Relaxed structures: Fm-3m LaBi(100) on Cmce Ba5Sb4(100)

4 cells of LaBi(100) on 1 of Ba5Sb4(100), with [01-1] along [010]; the film is strained by −2.9% and −3.3% in the plane and +0.4% along its normal. The learned potential PET-MAD placed the film on the substrate, for up to three pairs of terminations. DFT then relaxed up to 6 Å on each side of the interface, with the rest of the substrate held and the rest of the film rigid, and the same atoms of each slab alone.

The interface (30 Ba, 16 Bi, 16 La and 24 Sb atoms), relaxed in r2SCAN+rVV10:
86
Lattice="9.0642 0 0 0 9.1066 0 0 0 51.2" pbc="T T F"
Sb 9.062 -0.001 6.782
Sb 4.533 4.553 6.786
Ba 2.857 1.688 7.674
Ba 7.39 2.866 7.681
Ba 1.677 6.245 7.676
Ba 6.205 7.418 7.681
Sb 5.549 1.024 10.18
Sb 1.018 3.528 10.177
Sb 8.053 5.58 10.179
Sb 3.52 8.085 10.184
Ba 4.533 4.554 10.272
Ba 9.063 9.105 10.271
Ba 2.992 1.511 12.819
Ba 7.524 3.042 12.819
Ba 1.54 6.064 12.819
Ba 6.072 7.596 12.819
Sb 0 0 13.755
Sb 4.532 4.553 13.755
Sb 4.532 0 15.585
Sb 0 4.553 15.585
Ba 7.524 1.511 16.52
Ba 2.992 3.042 16.52
Ba 6.072 6.064 16.52
Ba 1.54 7.596 16.52
Ba 4.532 0 19.123
Sb 1.024 1.03 19.123
Sb 5.556 3.524 19.123
Ba 0 4.553 19.123
Sb 3.509 5.583 19.123
Sb 8.041 8.077 19.123
Ba 7.524 1.511 21.725
Ba 2.992 3.042 21.725
Ba 6.072 6.064 21.725
Ba 1.54 7.596 21.725
Sb 4.532 0 22.661
Sb 0 4.553 22.661
Sb 0 0 24.491
Sb 4.532 4.553 24.491
Ba 2.992 1.511 25.427
Ba 7.524 3.042 25.427
Ba 1.54 6.064 25.427
Ba 6.072 7.596 25.427
Ba 4.531 4.55 27.917
Ba 0.004 9.105 27.917
Sb 5.548 1.017 28.085
Sb 1.014 3.53 28.084
Sb 8.052 5.571 28.087
Sb 3.522 8.083 28.086
Ba 2.89 1.652 30.712
Ba 7.415 2.884 30.702
Ba 1.649 6.209 30.705
Ba 6.187 7.435 30.702
Sb 4.53 4.546 31.209
Sb 0.005 9.102 31.208
Bi 2.285 2.24 34.318
Bi 6.81 2.244 34.306
La 4.546 4.521 34.329
Bi 2.277 6.795 34.311
Bi 6.815 6.796 34.303
La 0.014 9.074 34.328
La 0.016 4.516 34.666
La 4.546 9.07 34.669
La 2.285 2.236 37.75
La 6.816 2.239 37.748
La 2.282 6.788 37.749
La 6.815 6.791 37.747
Bi 0.018 4.513 37.82
Bi 4.55 4.515 37.815
Bi 0.018 9.068 37.814
Bi 4.55 9.066 37.822
Bi 2.282 2.237 41.101
Bi 6.814 2.237 41.101
La 0.018 4.515 41.137
La 4.55 4.515 41.137
Bi 2.282 6.791 41.101
Bi 6.814 6.791 41.101
La 0.018 9.069 41.137
La 4.55 9.069 41.137
La 2.284 2.245 44.326
La 6.816 2.245 44.326
La 2.284 6.798 44.326
La 6.816 6.798 44.326
Bi 0.017 4.518 44.456
Bi 4.55 4.518 44.456
Bi 0.017 9.072 44.456
Bi 4.55 9.072 44.456

The strained slab of Fm-3m LaBi(100) alone (16 Bi and 16 La atoms), relaxed in r2SCAN+rVV10:
32
Lattice="9.0642 0 0 0 9.1066 0 0 0 23.04" pbc="T T F"
Bi 2.295 2.226 6.451
Bi 6.827 2.226 6.451
Bi 2.295 6.779 6.451
Bi 6.827 6.779 6.451
La 0.028 4.502 6.619
La 4.561 4.502 6.619
La 0.028 9.055 6.619
La 4.561 9.055 6.619
La 2.294 2.223 9.844
La 6.827 2.224 9.844
La 2.294 6.776 9.844
La 6.826 6.777 9.844
Bi 0.028 4.5 9.885
Bi 4.561 4.5 9.885
Bi 0.029 9.053 9.884
Bi 4.561 9.053 9.885
Bi 2.296 2.219 13.176
Bi 6.828 2.219 13.176
La 0.032 4.497 13.211
La 4.564 4.497 13.211
Bi 2.296 6.772 13.176
Bi 6.828 6.772 13.176
La 0.032 9.05 13.211
La 4.564 9.05 13.211
La 2.298 2.226 16.4
La 6.83 2.226 16.4
La 2.298 6.779 16.4
La 6.83 6.779 16.4
Bi 0.031 4.5 16.531
Bi 4.563 4.5 16.531
Bi 0.031 9.053 16.531
Bi 4.563 9.053 16.531
